Relaxed crystal structures

Bi2ZnTiO6 (Pc), relaxed in r2SCAN:
{"group": "Pn", "cell": {"a": 5.386, "b": 5.37, "c": 9.505, "beta": 90.43}, "sites": [["Bi", "2a", 0.99, 0.8076, 0.355], ["Bi", "2a", 0.4399, 0.2817, 0.3552], ["Ti", "2a", 0.4589, 0.7245, 0.0582], ["Zn", "2a", -0.0128, 0.238, 0.077], ["O", "2a", 0.0386, 0.206, 0.2756], ["O", "2a", 0.4395, 0.7163, 0.2441], ["O", "2a", 0.729, -0.0131, 0.0046], ["O", "2a", 0.7267, 0.4955, 0.0016], ["O", "2a", 0.2283, 0.4908, 0.9956], ["O", "2a", 0.2404, 0.9857, 0.994]]}

KSr2BiTi4O12 (Pmm2), relaxed in r2SCAN:
{"group": "Pmm2", "cell": {"a": 3.865, "b": 15.855, "c": 4.018}, "sites": [["Bi", "1a", 0, 0, 0.1586], ["K", "1b", 0, 0.5, 0.0604], ["Sr", "2g", 0, 0.2607, 0.0586], ["Ti", "2h", 0.5, 0.1318, 0.5613], ["Ti", "2h", 0.5, 0.3816, 0.5737], ["O", "1c", 0.5, 0, 0.4618], ["O", "1d", 0.5, 0.5, 0.5463], ["O", "2h", 0.5, 0.2456, 0.5235], ["O", "2g", 0, 0.1155, 0.4874], ["O", "2g", 0, 0.3668, 0.535], ["O", "2h", 0.5, 0.126, 0.0076], ["O", "2h", 0.5, 0.3683, 0.0249]]}

KSr2BiTi4O12 (P4mm), relaxed in r2SCAN:
{"group": "P4mm", "cell": {"a": 7.782, "c": 4.063}, "sites": [["Bi", "1a", 0, 0, 0.1728], ["K", "1b", 0.5, 0.5, 0.0518], ["Sr", "2c", 0.5, 0, 0.0605], ["Ti", "4d", 0.2553, 0.2553, 0.567], ["O", "4d", 0.2463, 0.2463, 0.0062], ["O", "4e", 0.2414, 0, 0.4861], ["O", "4f", 0.2364, 0.5, 0.5232]]}

Ba2Ti3SnO9 (Pmm2), relaxed in r2SCAN:
{"group": "Pmm2", "cell": {"a": 3.93, "b": 11.745, "c": 4.289}, "sites": [["Sn", "1a", 0, 0, 0.195], ["Ba", "2g", 0, 0.3315, 0.067], ["Ti", "2h", 0.5, 0.166, 0.5915], ["Ti", "1d", 0.5, 0.5, 0.5847], ["O", "1c", 0.5, 0, 0.4803], ["O", "2h", 0.5, 0.3319, 0.5301], ["O", "2g", 0, 0.1594, 0.5064], ["O", "1b", 0, 0.5, 0.5287], ["O", "2h", 0.5, 0.1708, 0.9979], ["O", "1d", 0.5, 0.5, 1.0025]]}

Zn3FeTi4O12 (R3), relaxed in r2SCAN:
{"group": "R3", "cell": {"a": 5.082, "c": 27.563}, "sites": [["Fe", "3a", 0, 0, 0.1453], ["Zn", "3a", 0, 0, 0.3901], ["Zn", "3a", 0, 0, 0.6405], ["Zn", "3a", 0, 0, 0.8913], ["Ti", "3a", 0, 0, 0.001], ["Ti", "3a", 0, 0, 0.251], ["Ti", "3a", 0, 0, 0.4992], ["Ti", "3a", 0, 0, 0.7505], ["O", "9b", 0.9574, 0.656, 0.0319], ["O", "9b", 0.3436, 0.043, 0.2822], ["O", "9b", 0.9584, 0.656, 0.532], ["O", "9b", 0.343, 0.0403, 0.7819]]}

LiScTi2O6 (R3), relaxed in r2SCAN:
{"group": "R3", "cell": {"a": 5.137, "c": 13.681}, "sites": [["Sc", "3a", 0, 0, 0.289], ["Li", "3a", 0, 0, 0.7882], ["Ti", "3a", 0, 0, 1.0059], ["Ti", "3a", 0, 0, 0.5047], ["O", "9b", 0.0611, 0.3475, 0.0667], ["O", "9b", 0.6592, 0.955, 0.5689]]}

LiInTi2O6 (R32), relaxed in r2SCAN:
{"group": "R32", "cell": {"a": 5.232, "c": 13.344}, "sites": [["Li", "3a", 0, 0, 0], ["In", "3b", 0, 0, 0.5], ["Ti", "6c", 0, 0, 0.2548], ["O", "9d", 0.3944, 0, 0], ["O", "9e", 0.6101, 0, 0.5]]}

ZnTiO3 (Ima2), relaxed in r2SCAN:
{"group": "Ima2", "cell": {"a": 5.987, "b": 25.129, "c": 5.876}, "sites": [["Zn", "4b", 0.25, 0.7459, 0], ["Zn", "4b", 0.75, 0.7867, 0.2647], ["Zn", "4b", 0.25, 0.8799, 0.2748], ["Zn", "4b", 0.25, 0.9547, 0.7361], ["Ti", "8c", 0.5019, 0.8366, 0.7792], ["Ti", "4b", 0.75, 0.918, 0.4994], ["Ti", "4a", 0, 0, 0.2208], ["O", "8c", 0.4868, 0.7412, 0.2562], ["O", "4b", 0.75, 0.8382, 0.5288], ["O", "4b", 0.75, 0.8312, 0.9818], ["O", "4b", 0.25, 0.8348, 0.5437], ["O", "4b", 0.25, 0.8388, 0.9889], ["O", "8c", 0.5148, 0.9247, 0.2762], ["O", "8c", 0.5183, 0.9116, 0.7321], ["O", "4b", 0.25, 0.0038, 0.4746], ["O", "4b", 0.25, -0.0058, 0.0249]]}
